Relaxed point defects in CsTmW2O8 (C2/c)

Each is one defect in a periodic cell, named by the atoms that it adds and removes. Nearby atoms may have rearranged, and its site needn't be the most stable one. Unless it was free, the lattice is the bulk crystal's, which may come from another functional.

W in place of one O atom (Cs8O63Tm8W17, charge -1, atomic moments summing to 0.9 μB), loosely relaxed in r2SCAN:
96
Lattice="-10.742 0 -0.0714 -0.8704 0 -11.5169 4.9358 -10.4673 -5.7228" pbc="T T T"
O -0.807 -9.115 -15.975
Tm -2.68 -8.06 -15.835
W 0.574 -10.443 -15.666
O -4.268 -9.611 -15.577
O 0.044 -6.72 -15.006
O 3.874 -9.837 -14.773
O -3.374 -6.372 -14.589
O 1.217 -9.273 -14.166
O -6.061 -5.976 -14.034
O -2.168 -8.792 -13.665
O 2.075 -6.117 -13.169
W 2.552 -10.421 -13.142
W -2.764 -5.198 -13.078
Cs -5.049 -8.456 -12.981
Tm 0.416 -7.599 -12.929
Cs 0.379 -3.226 -12.945
W -1.916 -10.393 -12.843
W -7.156 -5.229 -12.839
O -1.276 -6.138 -12.687
O 2.781 -8.851 -12.217
O -2.52 -3.64 -12.194
O -3.885 -5.941 -11.894
O -0.51 -9.31 -11.755
O -9.439 -0.841 -11.836
O -5.829 -4.113 -11.747
O -6.598 -6.393 -11.326
O -1.345 -1.175 -11.34
O -8.543 -4.567 -11.166
O -4.912 -1.422 -11.198
O -3.205 -9.769 -11.144
O 0.928 -6.923 -10.75
O -5.82 -9.557 -10.371
O -0.403 -4.421 -10.327
W -10.654 -0.101 -10.341
W -5.214 -5.252 -10.238
Tm 3.245 -8.136 -10.073
Cs -2.077 -7.325 -10.057
Tm -1.964 -2.862 -10.039
Cs -7.612 -2.192 -9.975
W 1.103 -5.306 -9.899
O 1.594 -9.631 -9.846
O -3.752 -4.276 -9.842
O -4.986 -6.831 -9.362
O 0.152 -1.728 -9.347
O -0.992 -9.833 -9.029
O -6.341 -4.542 -9.039
O -3.042 -1.171 -8.946
O 2.491 -6.37 -8.814
O -3.74 -9.281 -8.466
O -9.097 -4.114 -8.456
O -5.746 -0.605 -8.385
O -0.271 -5.931 -8.232
O 3.757 -8.846 -7.919
O -1.622 -3.633 -7.902
O -8.338 -0.872 -7.515
O -2.861 -6.189 -7.424
W -7.685 -5.173 -7.368
Cs 0.937 -8.25 -7.328
Tm -4.613 -7.647 -7.251
Cs -4.548 -3.153 -7.23
Tm -10.015 -2.351 -7.249
W 3.89 -10.464 -7.036
O -6.21 -6.127 -6.96
W -1.387 -5.225 -7.026
O -0.918 -0.915 -6.972
O -1.875 -8.965 -6.451
O -7.439 -3.586 -6.522
O -3.517 -0.69 -6.238
O 1.938 -5.885 -6.099
O -5.429 -9.341 -6.001
O -0.033 -4.073 -5.969
W -0.499 -10.464 -5.944
O -6.229 -1.133 -5.66
O -0.779 -6.357 -5.5
O 2.597 -9.803 -5.413
O -2.746 -4.54 -5.388
O -3.989 -6.915 -5.061
O -9.532 -1.572 -5.136
O -5.352 -4.422 -4.608
W -4.866 -0.047 -4.543
Cs -7.014 -7.33 -4.366
W 0.582 -5.218 -4.424
Tm -6.938 -2.834 -4.361
Cs -1.689 -2.028 -4.357
W -3.837 -5.296 -4.194
W -9.264 -0.016 -4.205
O -8.691 -4.233 -4.135
O -4.761 -1.717 -3.712
O -0.574 -4.511 -3.252
O -7.899 -1.227 -3.149
O -3.265 -4.109 -2.691
O 0.141 -0.697 -2.488
O -6.443 -3.615 -2.198
O -2.485 -0.941 -1.814
Tm -4.291 -2.42 -1.622
W -7.41 -0.144 -1.566

W in place of one Cs atom (Cs7O64Tm8W17, charge +5), loosely relaxed in r2SCAN:
96
Lattice="-10.742 0 -0.0714 -0.8704 0 -11.5169 4.9358 -10.4673 -5.7228" pbc="T T T"
O 1.814 -9.759 -16.762
W -5.372 -10.413 -16.067
O -0.762 -9.579 -16.029
Tm -2.341 -8.023 -15.763
W 0.712 -10.46 -15.565
O -4.013 -9.441 -15.521
O -0.285 -6.739 -15.174
O -3.408 -6.297 -14.688
O -6.433 -9.223 -14.487
O 1.344 -9.26 -14.063
O -6.148 -6.253 -13.997
O -1.808 -8.726 -13.629
W -2.598 -4.926 -13.612
W -6.111 -7.928 -13.185
O 2.007 -6.308 -13.186
Tm 0.124 -7.602 -12.978
Cs 0.374 -3.08 -12.92
W -1.744 -10.348 -12.743
O -4.515 -8.198 -12.695
O -1.573 -6.058 -12.718
W -7.514 -5.135 -12.68
O -2.783 -3.571 -12.367
O 3.215 -8.805 -12.107
O -5.844 -4.269 -11.834
O -9.246 -0.606 -11.807
O -0.41 -9.259 -11.613
O -6.543 -6.605 -11.51
O -8.533 -4.611 -11.23
O -1.188 -1.113 -11.196
O -3.085 -9.783 -11.056
O 0.594 -6.689 -10.907
O -4.343 -1.67 -10.651
O -0.439 -4.159 -10.356
O -5.725 -9.655 -10.28
Cs -2.296 -7.265 -10.18
W -5.428 -5.308 -10.236
Tm -2.263 -2.819 -10.173
W 0.148 -10.436 -10.103
Cs -7.369 -1.994 -10.065
O -3.822 -4.622 -10.031
Tm 3.447 -8.177 -9.823
W 0.832 -5.288 -9.825
O 1.643 -9.493 -9.743
O -5.304 -6.921 -9.376
O -10.303 -1.365 -9.253
O -6.442 -4.45 -9.066
O -0.987 -9.727 -8.893
O 2.378 -6.33 -8.89
O -2.724 -1.068 -8.799
O -9.132 -4.001 -8.561
O -3.671 -9.318 -8.336
O -0.345 -5.877 -8.348
O -5.534 -0.619 -8.19
O -1.854 -3.691 -8.078
O -6.816 -8.775 -7.79
O -2.979 -6.191 -7.519
W -7.794 -5.104 -7.488
O -8.148 -0.786 -7.471
W -2.228 -10.381 -7.32
W -2.265 -0.004 -7.315
Tm -4.745 -7.633 -7.226
Cs -4.623 -3.11 -7.236
Tm -9.754 -2.26 -7.205
Cs 0.88 -8.4 -7.13
W -1.572 -5.186 -7.119
O -6.332 -6.006 -7.021
W 4.032 -10.452 -6.882
O -0.81 -0.924 -6.893
O -7.641 -3.529 -6.572
O -1.952 -8.901 -6.352
O 1.771 -5.846 -6.202
O -3.391 -0.589 -6.106
O -0.14 -4.012 -6.04
O -5.4 -9.26 -5.805
O -0.887 -6.325 -5.636
O -2.835 -4.525 -5.477
O -6.095 -1.089 -5.52
O -4.237 -6.821 -5.137
O -9.282 -1.663 -5.031
W 0.6 -5.24 -4.734
O -5.471 -4.341 -4.623
Cs -7.19 -7.197 -4.502
Tm -7.122 -2.777 -4.405
W -3.977 -5.257 -4.301
Cs -1.624 -1.908 -4.312
O -8.755 -4.323 -4.189
W -9.134 -0.034 -4.17
O -4.507 -1.535 -3.513
O -0.577 -4.347 -3.358
O -7.819 -1.149 -3.034
O -3.465 -4.121 -2.722
O -10.543 -0.68 -2.429
O -6.714 -3.776 -2.292
O -2.42 -0.826 -1.62
Tm -3.999 -2.361 -1.418
O -5.784 -0.983 -1.17

W in place of one Cs atom (Cs7O64Tm8W17, charge +4, atomic moments summing to 0.9 μB), loosely relaxed in r2SCAN:
96
Lattice="-10.742 0 -0.0714 -0.8704 0 -11.5169 4.9358 -10.4673 -5.7228" pbc="T T T"
O 1.803 -9.749 -16.776
O -0.782 -9.578 -16.046
W -5.512 -10.34 -15.899
Tm -2.377 -8.031 -15.778
W 0.697 -10.457 -15.581
O -4.035 -9.47 -15.511
O -0.284 -6.75 -15.173
O -3.412 -6.285 -14.672
O -6.49 -9.363 -14.492
O 1.318 -9.276 -14.085
O -6.187 -6.159 -13.94
O -1.802 -8.735 -13.649
W -2.587 -4.92 -13.602
O 1.939 -6.209 -13.206
W -6.059 -7.924 -13.082
Tm 0.133 -7.614 -12.986
Cs 0.405 -3.071 -12.904
W -1.742 -10.356 -12.759
O -4.435 -8.243 -12.768
W -7.454 -5.136 -12.791
O -1.562 -6.065 -12.72
O -2.763 -3.577 -12.347
O 3.16 -8.834 -12.139
O -5.878 -4.219 -11.795
O -9.269 -0.577 -11.804
O -0.409 -9.273 -11.635
O -6.528 -6.595 -11.522
O -8.5 -4.639 -11.216
O -1.181 -1.09 -11.171
O -3.079 -9.776 -11.067
O 0.62 -6.735 -10.895
O -4.353 -1.668 -10.668
O -0.417 -4.193 -10.372
O -5.722 -9.655 -10.305
Cs -2.278 -7.256 -10.176
W -5.446 -5.284 -10.225
Tm -2.241 -2.826 -10.166
W 0.142 -10.436 -10.106
Cs -7.417 -1.987 -10.077
O -3.836 -4.608 -10.02
W 0.926 -5.276 -9.91
Tm 3.441 -8.19 -9.845
O 1.652 -9.508 -9.747
O -5.31 -6.907 -9.38
O -10.303 -1.409 -9.26
O -6.449 -4.44 -9.035
O -0.981 -9.718 -8.926
O 2.389 -6.35 -8.878
O -2.739 -1.076 -8.824
O -9.132 -4.034 -8.539
O -3.683 -9.306 -8.355
O -0.334 -5.885 -8.345
O -5.551 -0.639 -8.214
O -1.835 -3.676 -8.075
O -6.82 -8.783 -7.81
O -2.97 -6.175 -7.52
W -7.794 -5.126 -7.471
O -8.155 -0.794 -7.471
W -2.302 -10.389 -7.251
W -2.252 -0.026 -7.33
Tm -4.714 -7.626 -7.218
W -1.527 -5.195 -7.154
Cs -4.61 -3.115 -7.238
Tm -9.752 -2.283 -7.208
Cs 0.858 -8.411 -7.145
O -6.328 -6.028 -7.007
W 4.047 -10.445 -6.886
O -0.813 -0.972 -6.893
O -7.638 -3.547 -6.563
O -1.99 -8.851 -6.371
O 1.782 -5.875 -6.175
O -3.392 -0.606 -6.128
O -0.121 -4.02 -6.037
O -5.39 -9.26 -5.826
O -0.897 -6.31 -5.617
O -2.837 -4.503 -5.457
O -6.1 -1.096 -5.537
O -4.224 -6.813 -5.112
O -9.269 -1.662 -5.033
W 0.607 -5.251 -4.724
O -5.473 -4.328 -4.623
Cs -7.155 -7.215 -4.459
Tm -7.124 -2.754 -4.415
W -3.97 -5.234 -4.291
Cs -1.629 -1.906 -4.309
O -8.751 -4.322 -4.18
W -9.123 -0.026 -4.177
O -4.52 -1.545 -3.519
O -0.565 -4.343 -3.344
O -7.817 -1.128 -3.038
O -3.453 -4.102 -2.706
O -10.542 -0.687 -2.436
O -6.668 -3.715 -2.315
O -2.406 -0.834 -1.611
Tm -4.028 -2.325 -1.412
O -5.796 -0.945 -1.152

W in place of one Tm atom (Cs8O64Tm7W17, charge +3), loosely relaxed in r2SCAN:
96
Lattice="-10.742 0 -0.0714 -0.8704 0 -11.5169 4.9358 -10.4673 -5.7228" pbc="T T T"
O 1.73 -9.742 -16.811
O -0.876 -9.485 -16.071
Tm -2.629 -8.142 -15.884
O -4.242 -9.637 -15.592
O -0.031 -6.885 -14.894
O -6.849 -9.752 -14.783
O -3.399 -6.393 -14.653
O 1.108 -8.986 -13.997
O -6.163 -5.947 -14.022
O -2.204 -8.847 -13.764
W -2.778 -5.219 -13.158
O 1.895 -6.389 -13.134
W 2.63 -10.377 -13.029
Cs -5.005 -8.402 -12.987
W 0.358 -7.498 -12.954
Cs 0.361 -3.172 -12.952
W -1.891 -10.376 -12.868
O -1.177 -6.384 -12.776
W -7.248 -5.222 -12.824
O -2.414 -3.736 -12.214
O 2.95 -8.854 -12.133
O -3.859 -5.947 -11.959
O -0.374 -8.982 -11.909
O -5.907 -4.128 -11.866
O -6.626 -6.394 -11.329
O -1.287 -1.154 -11.29
O -3.157 -9.751 -11.186
O -8.607 -4.624 -11.241
O 0.739 -6.876 -11.018
O -4.622 -1.533 -10.864
O -5.762 -9.648 -10.378
W -5.276 -5.273 -10.262
O -0.439 -4.38 -10.322
W -10.689 -0.049 -10.254
Cs -2.123 -7.275 -10.061
Cs -7.508 -2.073 -10.133
Tm 3.378 -8.14 -10.014
Tm -2.035 -2.852 -10.018
W -4.36 -0.007 -9.952
W 1.033 -5.329 -9.949
O -3.816 -4.265 -9.915
O 1.614 -9.475 -9.832
O -5.018 -6.835 -9.376
O -10.522 -1.663 -9.388
O -0.991 -9.743 -9.09
O -6.413 -4.548 -9.106
O 2.363 -6.427 -8.889
O -3.006 -0.985 -8.841
O -3.729 -9.347 -8.474
O -9.133 -4.125 -8.548
O -5.64 -0.6 -8.296
O -0.291 -5.965 -8.25
O 3.828 -8.83 -7.881
O -1.597 -3.634 -7.904
O -8.242 -0.92 -7.54
W -2.389 -10.441 -7.356
O -2.884 -6.132 -7.427
W -7.774 -5.228 -7.425
Tm -9.934 -2.414 -7.262
Cs 0.804 -8.455 -7.193
Tm -4.586 -7.622 -7.232
Cs -4.576 -3.153 -7.231
W 4.001 -10.44 -7.023
O -6.27 -6.12 -7.034
W -1.384 -5.231 -7.04
O -0.893 -0.927 -6.915
O -7.57 -3.626 -6.563
O -2.202 -8.839 -6.498
O -3.497 -0.6 -6.159
O 1.881 -5.966 -6.142
O -5.405 -9.346 -5.977
O -0.018 -4.127 -5.918
O -6.128 -0.981 -5.612
O -0.774 -6.428 -5.502
O -2.739 -4.548 -5.358
O -4.151 -6.824 -5.093
O -9.343 -1.671 -5.132
O -5.337 -4.256 -4.547
W -4.769 -0.007 -4.501
Cs -7.029 -7.274 -4.395
W 0.554 -5.33 -4.444
Tm -7.127 -2.853 -4.442
Cs -1.627 -2.074 -4.322
W -9.182 -0.051 -4.268
W -3.88 -5.271 -4.203
O -8.713 -4.388 -4.139
O -4.497 -1.526 -3.586
O -0.545 -4.624 -3.222
O -7.846 -1.155 -3.162
O -3.245 -4.125 -2.596
O 0.161 -0.718 -2.481
O -6.747 -3.743 -2.251
O -2.448 -0.884 -1.681
Tm -4.128 -2.293 -1.466
O -5.814 -0.892 -1.257
O -8.424 -0.718 -0.453

W in place of one Tm atom (Cs8O64Tm7W17, charge +2, atomic moments summing to 0.9 μB), loosely relaxed in r2SCAN:
96
Lattice="-10.742 0 -0.0714 -0.8704 0 -11.5169 4.9358 -10.4673 -5.7228" pbc="T T T"
O 1.739 -9.744 -16.811
O -0.864 -9.474 -16.058
Tm -2.625 -8.134 -15.874
O -4.24 -9.63 -15.596
O -0.009 -6.854 -14.897
O -6.846 -9.759 -14.79
O -3.388 -6.391 -14.642
O 1.129 -9.064 -14.001
O -6.156 -5.949 -14.029
O -2.218 -8.869 -13.763
O 1.914 -6.318 -13.169
W -2.75 -5.235 -13.134
W 2.617 -10.393 -13.034
Cs -5.005 -8.407 -12.987
W 0.359 -7.522 -12.95
Cs 0.361 -3.174 -12.953
W -1.881 -10.392 -12.866
W -7.274 -5.236 -12.848
O -1.192 -6.314 -12.74
O -2.443 -3.709 -12.21
O 2.957 -8.873 -12.135
O -3.864 -5.951 -11.951
O -0.393 -9.06 -11.905
O -5.907 -4.126 -11.854
O -6.634 -6.392 -11.339
O -1.282 -1.152 -11.295
O -3.161 -9.757 -11.181
O -8.603 -4.594 -11.23
O 0.722 -6.847 -11.014
O -4.624 -1.525 -10.861
O -5.767 -9.64 -10.375
W -5.286 -5.265 -10.273
O -0.432 -4.355 -10.312
W -10.684 -0.049 -10.26
Cs -2.123 -7.279 -10.063
Cs -7.503 -2.069 -10.133
Tm 3.371 -8.132 -10.026
W 1.036 -5.326 -9.957
Tm -2.047 -2.862 -10.042
O -3.821 -4.269 -9.91
W -4.348 -0.001 -9.938
O 1.6 -9.464 -9.843
O -5.033 -6.836 -9.387
O -10.504 -1.658 -9.395
O -1.001 -9.745 -9.089
O -6.417 -4.545 -9.104
O 2.364 -6.424 -8.891
O -2.996 -1.02 -8.848
O -3.73 -9.341 -8.468
O -9.128 -4.122 -8.532
O -5.648 -0.628 -8.302
O -0.292 -5.966 -8.248
O 3.814 -8.832 -7.884
O -1.609 -3.638 -7.915
O -8.246 -0.932 -7.527
W -2.384 -10.439 -7.357
O -2.883 -6.135 -7.423
W -7.774 -5.222 -7.423
Tm -9.935 -2.415 -7.262
Cs 0.803 -8.461 -7.192
Tm -4.585 -7.611 -7.231
Cs -4.575 -3.165 -7.231
W 3.994 -10.437 -7.023
O -6.268 -6.123 -7.036
W -1.381 -5.224 -7.04
O -0.892 -0.939 -6.93
O -7.557 -3.629 -6.553
O -2.19 -8.84 -6.494
O -3.49 -0.628 -6.152
O 1.884 -5.966 -6.144
O -5.404 -9.342 -5.984
O -0.022 -4.124 -5.934
O -6.14 -1.015 -5.604
O -0.773 -6.425 -5.499
O -2.734 -4.545 -5.36
O -4.133 -6.827 -5.08
O -9.363 -1.664 -5.126
O -5.331 -4.26 -4.552
W -4.782 -0.001 -4.514
Cs -7.029 -7.279 -4.394
W 0.553 -5.329 -4.434
Tm -7.114 -2.861 -4.42
Cs -1.632 -2.07 -4.322
W -9.189 -0.05 -4.263
W -3.869 -5.263 -4.191
O -8.719 -4.362 -4.149
O -4.498 -1.52 -3.591
O -0.548 -4.596 -3.232
O -7.853 -1.152 -3.158
O -3.243 -4.125 -2.608
O 0.156 -0.716 -2.481
O -6.716 -3.714 -2.254
O -2.452 -0.883 -1.681
Tm -4.128 -2.32 -1.466
O -5.812 -0.892 -1.258
O -8.421 -0.716 -0.454

One Cs vacancy (Cs15O128Tm16W32, charge -1), relaxed in r2SCAN:
191
Lattice="-10.742 -10.4673 -0.0714 10.742 -10.4673 0.0714 -9.8716 0 11.4455" pbc="T T T"
O -0.393 -11.615 0.215
O -5.766 -6.374 0.181
O 4.979 -6.383 0.246
O -0.386 -1.136 0.228
O 3.045 -14.997 0.407
O -2.328 -9.767 0.376
O 8.425 -9.759 0.447
O 3.051 -4.533 0.405
O 1.738 -17.334 0.706
O -3.658 -12.093 0.687
O 1.722 -6.86 0.718
O 7.099 -12.09 0.756
O 0.437 -14.825 1.188
O -4.936 -9.573 1.153
O 5.813 -9.58 1.227
O 0.441 -4.347 1.19
W -4.401 -15.739 1.27
W -9.772 -10.479 1.283
W 0.967 -10.505 1.304
W -4.404 -5.266 1.274
Cs -1.208 -17.76 1.449
Tm -1.225 -13.343 1.443
Cs -6.604 -12.515 1.397
Tm -6.651 -8.102 1.436
Cs -1.237 -7.281 1.428
Tm -1.235 -2.86 1.434
Cs 4.137 -12.516 1.465
Tm 4.138 -8.11 1.463
W 1.937 -15.748 1.595
W -3.448 -10.499 1.561
W 7.315 -10.499 1.636
W 1.937 -5.269 1.592
O -2.907 -14.815 1.675
O -8.263 -9.594 1.657
O 2.465 -9.584 1.706
O -2.904 -4.343 1.673
O -4.188 -17.329 2.143
O -9.565 -12.092 2.121
O -4.176 -6.854 2.147
O 1.183 -12.096 2.178
O -5.516 -15.002 2.455
O -0.143 -9.765 2.49
O -10.877 -9.748 2.468
O -5.511 -4.528 2.457
O -7.438 -6.363 2.603
O -2.074 -11.614 2.654
O 3.298 -6.384 2.684
O -2.069 -1.136 2.651
O -8.231 -14.563 3.039
O -2.859 -19.785 3.074
O 2.503 -14.562 3.11
O -2.854 -9.323 3.074
O -4.794 -11.151 3.239
O 0.608 -16.439 3.264
O 5.952 -11.173 3.304
O 0.582 -5.945 3.268
O -6.104 -8.824 3.534
O -0.729 -14.097 3.577
O 4.62 -8.847 3.615
O -0.751 -3.618 3.578
O -2.016 -16.599 4.043
O -7.389 -11.378 3.997
W -6.869 -15.674 4.133
O 3.342 -11.36 4.088
W -12.209 -10.41 4.103
O -2.029 -6.128 4.053
W -6.901 -5.235 4.146
W -1.499 -10.437 4.168
Tm -3.685 -18.07 4.296
Cs -3.698 -13.65 4.292
Tm -9.07 -12.818 4.258
Tm 1.671 -12.849 4.329
Cs 1.67 -8.429 4.329
Tm -3.717 -7.603 4.289
Cs -3.705 -3.183 4.294
W -0.501 -15.703 4.439
W -5.934 -10.407 4.411
O -5.372 -16.595 4.532
O -10.756 -11.384 4.517
W 4.839 -10.437 4.49
O -5.384 -6.129 4.543
W -0.533 -5.206 4.453
O -0.002 -11.36 4.57
O -6.653 -14.085 5.007
O -12.035 -8.828 4.982
O -1.28 -8.847 5.044
O -6.675 -3.629 5.009
O -7.983 -16.412 5.318
O -13.348 -11.153 5.276
O -8.009 -5.972 5.321
O -2.612 -11.173 5.354
O -4.546 -19.791 5.512
O -9.912 -14.563 5.475
O 0.837 -14.562 5.546
O -4.541 -9.317 5.513
O -5.334 -11.601 5.935
O -10.705 -6.363 5.912
O -5.327 -1.147 5.932
O -7.267 -9.744 6.047
O 0.042 -6.384 5.973
O -1.891 -14.996 6.127
O -1.886 -4.534 6.131
O 3.483 -9.766 6.168
O -3.226 -17.321 6.437
O -8.571 -12.092 6.395
O -3.213 -6.861 6.443
O 2.158 -12.097 6.48
O -4.499 -14.81 6.913
O -9.881 -9.597 6.858
O -4.495 -4.348 6.912
W -9.339 -15.737 6.994
W -14.695 -10.5 6.954
W -3.975 -10.498 7.023
O 0.875 -9.585 6.952
W -9.339 -5.282 6.991
Cs -11.537 -12.515 7.118
Tm -11.491 -8.103 7.078
Cs -6.193 -7.292 7.138
Tm -6.177 -2.876 7.143
Cs -6.164 -17.749 7.157
Tm -6.169 -13.326 7.151
Cs -0.797 -12.516 7.193
W -8.369 -10.478 7.233
Tm -0.798 -8.11 7.195
W -2.998 -15.733 7.31
W -3 -5.272 7.316
O -7.843 -14.815 7.396
W 2.374 -10.506 7.354
O -13.207 -9.573 7.362
O -2.473 -9.58 7.431
O -7.84 -4.358 7.398
O -14.484 -12.094 7.828
O -9.123 -17.329 7.867
O -3.759 -12.09 7.901
O -9.14 -6.868 7.879
O -15.815 -9.768 8.139
O -10.452 -15.001 8.181
O -5.084 -9.758 8.211
O -10.448 -4.531 8.178
O -12.379 -6.374 8.332
O -7.014 -11.602 8.36
O -1.638 -6.384 8.413
O -7.009 -1.149 8.372
O -7.795 -19.794 8.797
O -13.167 -14.564 8.765
O -2.426 -14.553 8.831
O -7.801 -9.323 8.777
O -4.356 -16.403 8.996
O -9.728 -11.173 8.955
O 1.023 -11.174 9.035
O -4.355 -5.946 8.988
O -5.686 -14.074 9.307
O -11.048 -8.845 9.267
O -5.681 -3.615 9.299
O -0.299 -8.844 9.351
O -12.336 -11.36 9.737
O -6.965 -16.589 9.769
O -1.585 -11.355 9.818
W -17.176 -10.437 9.825
O -6.966 -6.125 9.772
W -11.805 -5.201 9.849
W -11.805 -15.674 9.86
W -6.444 -10.437 9.877
Tm -8.631 -18.073 10.023
Cs -8.637 -13.656 10.016
Tm -14.007 -12.831 9.98
Cs -14.008 -8.416 9.98
Tm -8.642 -7.605 10.009
Cs -8.637 -3.189 10.016
Tm -3.265 -12.833 10.051
W -10.838 -10.436 10.136
Cs -3.265 -8.433 10.052
W -5.469 -15.667 10.181
O -15.677 -11.36 10.224
W -0.086 -10.438 10.227
W -5.468 -5.206 10.172
O -10.307 -16.592 10.26
O -4.944 -11.354 10.287
O -10.309 -6.122 10.261
O -11.593 -14.083 10.734
O -16.967 -8.846 10.694
O -11.589 -3.607 10.724
O -6.231 -8.843 10.754
O -12.917 -16.414 11.045
O -18.285 -11.173 11.007
O -12.917 -5.936 11.035
O -7.553 -11.173 11.069
O -14.847 -14.564 11.196
O -9.477 -9.326 11.234
O -9.471 -19.791 11.255
O -4.106 -14.553 11.27
